Relaxed structures from a DFT study of atomic Cl adsorbed on bare wurtzite ZnO(10-10)

They can include metastable forms and reference structures, such as a clean host or a free molecule. Learned potentials proposed many of the starting structures, and made any amorphous part.

A slab (ClO64Zn64, net moment 1 μB), relaxed in r2SCAN+rVV10 with the first 64 atoms held:
129
Lattice="12.9027 0 0 0 10.3924 0 0 0 26" pbc="T T F"
O 1.611 1.972 5
O 4.837 1.972 5
O 8.062 1.972 5
O 11.288 1.972 5
O 1.611 7.168 5
O 4.837 7.168 5
O 8.062 7.168 5
O 11.288 7.168 5
Zn 1.607 0.163 5.344
Zn 4.833 0.163 5.344
Zn 8.059 0.163 5.344
Zn 11.284 0.163 5.344
Zn 1.607 5.359 5.344
Zn 4.833 5.359 5.344
Zn 8.059 5.359 5.344
Zn 11.284 5.359 5.344
Zn 3.224 2.578 5.815
Zn 6.45 2.578 5.815
Zn 9.675 2.578 5.815
Zn 12.901 2.578 5.815
Zn 3.224 7.774 5.815
Zn 6.45 7.774 5.815
Zn 9.675 7.774 5.815
Zn 12.901 7.774 5.815
O 3.22 4.541 5.964
O 6.446 4.541 5.964
O 9.671 4.541 5.964
O 12.897 4.541 5.964
O 3.22 9.737 5.964
O 6.446 9.737 5.964
O 9.671 9.737 5.964
O 12.897 9.737 5.964
O 0.003 1.941 7.765
O 3.228 1.941 7.765
O 6.454 1.941 7.765
O 9.68 1.941 7.765
O 0.003 7.137 7.765
O 3.228 7.137 7.765
O 6.454 7.137 7.765
O 9.68 7.137 7.765
Zn -0.001 5.179 7.878
Zn 3.225 5.179 7.878
Zn 6.45 5.179 7.878
Zn 9.676 5.179 7.878
Zn -0.001 10.376 7.878
Zn 3.225 10.376 7.878
Zn 6.45 10.376 7.878
Zn 9.676 10.376 7.878
Zn 1.616 2.556 8.675
Zn 4.841 2.556 8.675
Zn 8.067 2.556 8.675
Zn 11.293 2.556 8.675
Zn 1.616 7.752 8.675
Zn 4.841 7.752 8.675
Zn 8.067 7.752 8.675
Zn 11.293 7.752 8.675
O 1.612 4.53 8.758
O 4.838 4.53 8.758
O 8.064 4.53 8.758
O 11.289 4.53 8.758
O 1.612 9.726 8.758
O 4.838 9.726 8.758
O 8.064 9.726 8.758
O 11.289 9.726 8.758
O 1.629 7.12 10.537
O 11.276 7.12 10.537
O 1.629 1.929 10.553
O 4.841 1.931 10.559
O 8.063 1.931 10.559
O 11.275 1.93 10.553
Zn 1.601 5.157 10.647
Zn 4.829 5.175 10.639
Zn 8.073 5.175 10.639
Zn 11.302 5.156 10.647
O 4.814 7.149 10.59
O 8.09 7.149 10.59
Zn 1.631 10.347 10.633
Zn 4.837 10.344 10.639
Zn 8.066 10.344 10.638
Zn 11.272 10.348 10.633
Zn 0.001 2.553 11.425
Zn 3.23 2.589 11.44
Zn 6.452 2.588 11.433
Zn 9.675 2.59 11.44
Zn 0.001 7.787 11.412
Zn 6.452 7.777 11.445
O 0 4.5 11.538
O 6.451 4.548 11.54
Zn 3.174 7.755 11.531
Zn 9.73 7.755 11.529
O 0 9.748 11.489
O 3.235 9.72 11.54
O 6.451 9.738 11.55
O 9.668 9.72 11.539
O 3.226 4.547 11.558
O 9.677 4.547 11.558
O 0.001 7.112 13.201
O 0.001 1.861 13.32
O 3.234 1.901 13.342
O 9.669 1.903 13.342
O 6.451 1.94 13.353
O 6.451 7.148 13.376
Zn -0.001 10.274 13.438
Zn 0 5.205 13.488
Zn 3.195 5.193 13.506
Zn 6.451 5.181 13.479
Zn 9.707 5.192 13.506
O 3.139 7.153 13.46
O 9.761 7.152 13.46
Zn 3.207 10.318 13.476
Zn 9.694 10.319 13.475
Zn 6.45 10.365 13.482
Zn 1.596 2.69 13.943
Zn 11.307 2.691 13.942
Zn 4.825 2.752 13.954
Zn 8.077 2.752 13.954
Zn 4.8 7.92 13.986
Zn 8.101 7.92 13.986
O 1.61 9.701 14.243
O 11.291 9.702 14.242
O 1.598 4.495 14.269
O 11.305 4.496 14.269
O 4.831 4.566 14.279
O 8.07 4.565 14.279
O 4.84 9.745 14.288
O 8.06 9.745 14.287
Zn 1.464 7.813 14.353
Zn 11.437 7.813 14.353
Cl 12.897 7.305 16.13
